Relaxed structures: AlSb/Al0.625Ga0.375Sb on InAs0.6875Sb0.3125(001)

Each layer is strained to the substrate's lattice, and an alloy is one quasirandom cell.

Bulk Al0.625Ga0.375Sb, strained in its (001) plane (Al0.625Ga0.375Sb), relaxed in r2SCAN+rVV10:
{"group": "Pm", "cell": {"a": 8.802, "b": 8.802, "c": 12.145, "beta": 90.0}, "sites": [["Al", "1a", 0.9994, 0, 0.0618], ["Al", "1b", 0.5007, 0.5, 0.0621], ["Al", "1b", 0.9994, 0.5, 0.0619], ["Al", "1b", 0.9998, 0.5, 0.5631], ["Al", "2c", 0.2504, 0.2496, 0.8118], ["Al", "2c", 0.2504, 0.2495, 0.3131], ["Al", "2c", 0.7496, 0.2495, 0.3131], ["Ga", "1a", 0.5003, 0, 0.5631], ["Ga", "1a", 0.5006, 0, 0.0618], ["Ga", "1a", 0.9996, 0, 0.5631], ["Ga", "1b", 0.5005, 0.5, 0.5631], ["Ga", "2c", 0.7495, 0.2495, 0.812], ["Sb", "1a", 0.2501, 0, 0.6864], ["Sb", "1a", 0.251, 0, 0.1868], ["Sb", "1a", 0.7489, 0, 0.1873], ["Sb", "1a", 0.7498, 0, 0.6875], ["Sb", "1b", 0.2501, 0.5, 0.1875], ["Sb", "1b", 0.2512, 0.5, 0.6872], ["Sb", "1b", 0.7489, 0.5, 0.6883], ["Sb", "1b", 0.75, 0.5, 0.1881], ["Sb", "2c", 0.5002, 0.2499, 0.4389], ["Sb", "2c", 0.5009, 0.249, 0.9371], ["Sb", "2c", 0.9991, 0.2499, 0.9364], ["Sb", "2c", 0.9998, 0.2489, 0.4381]]}

A superlattice of the two layers (41 Al, 7 Ga and 48 Sb atoms), relaxed in r2SCAN:
96
Lattice="8.8021 0 0 0 8.8021 0 0 0 36.5478" pbc="T T T"
Al 0.001 0 0.772
Al 4.4 0 0.776
Al 0.001 4.401 0.775
Al 4.4 4.401 0.777
Sb 2.2 0 2.3
Sb 6.603 0 2.299
Sb 2.2 4.401 2.302
Sb 6.602 4.401 2.301
Al 2.2 2.2 3.826
Al 6.602 2.2 3.825
Al 2.2 6.602 3.826
Al 6.602 6.602 3.825
Sb 0 2.2 5.352
Sb 4.401 2.2 5.351
Sb 0 6.602 5.352
Sb 4.401 6.602 5.351
Al 0 0 6.877
Al 4.401 0 6.877
Al 0 4.401 6.877
Al 4.401 4.401 6.877
Sb 2.201 0 8.403
Sb 6.602 0 8.403
Sb 2.201 4.401 8.403
Sb 6.602 4.401 8.403
Al 2.2 2.2 9.929
Al 6.602 2.2 9.929
Al 2.2 6.602 9.929
Al 6.602 6.602 9.929
Sb 0 2.2 11.456
Sb 4.401 2.2 11.455
Sb 0 6.602 11.456
Sb 4.401 6.602 11.455
Al 0 0 12.984
Al 4.401 0 12.982
Al 0 4.401 12.982
Al 4.401 4.401 12.981
Sb 2.202 0 14.51
Sb 6.6 0 14.51
Sb 2.201 4.401 14.507
Sb 6.602 4.401 14.507
Al 2.201 2.203 16.035
Al 6.6 2.203 16.035
Al 2.201 6.599 16.035
Al 6.6 6.599 16.035
Sb 0 2.2 17.559
Sb 4.401 2.205 17.562
Sb 0 6.602 17.559
Sb 4.401 6.597 17.562
Al -0.001 0 19.085
Al 4.402 0 19.086
Ga 4.401 4.401 19.078
Al 8.801 4.401 19.081
Sb 2.201 0 20.612
Sb 6.602 0 20.611
Sb 2.21 4.401 20.601
Sb 6.591 4.401 20.599
Al 2.205 2.205 22.131
Al 6.597 2.205 22.129
Al 2.205 6.597 22.131
Al 6.597 6.597 22.129
Sb 8.799 2.211 23.648
Sb 8.799 6.591 23.648
Sb 4.403 2.201 23.658
Sb 4.403 6.601 23.658
Ga 4.405 0 25.169
Al 8.801 0 25.165
Ga 4.404 4.401 25.167
Ga 8.799 4.401 25.167
Sb 2.21 0 26.676
Sb 6.593 0 26.688
Sb 2.201 4.401 26.668
Sb 6.601 4.401 26.679
Al 2.204 2.204 28.19
Ga 6.596 2.205 28.192
Al 2.204 6.598 28.19
Ga 6.596 6.598 28.192
Sb 4.408 2.21 29.712
Sb 8.794 2.201 29.702
Sb 4.408 6.592 29.712
Sb 8.794 6.602 29.702
Al 4.408 0 31.229
Al 8.796 0 31.225
Ga 4.407 4.401 31.227
Al 8.796 4.401 31.223
Sb 2.2 0 32.745
Sb 2.207 4.401 32.739
Sb 6.595 4.401 32.749
Sb 6.603 0 32.756
Al 2.203 2.202 34.268
Al 6.599 2.203 34.274
Al 2.203 6.6 34.268
Al 6.599 6.6 34.274
Sb 0.001 2.204 35.795
Sb 4.4 2.201 35.8
Sb 0.001 6.598 35.795
Sb 4.4 6.601 35.8
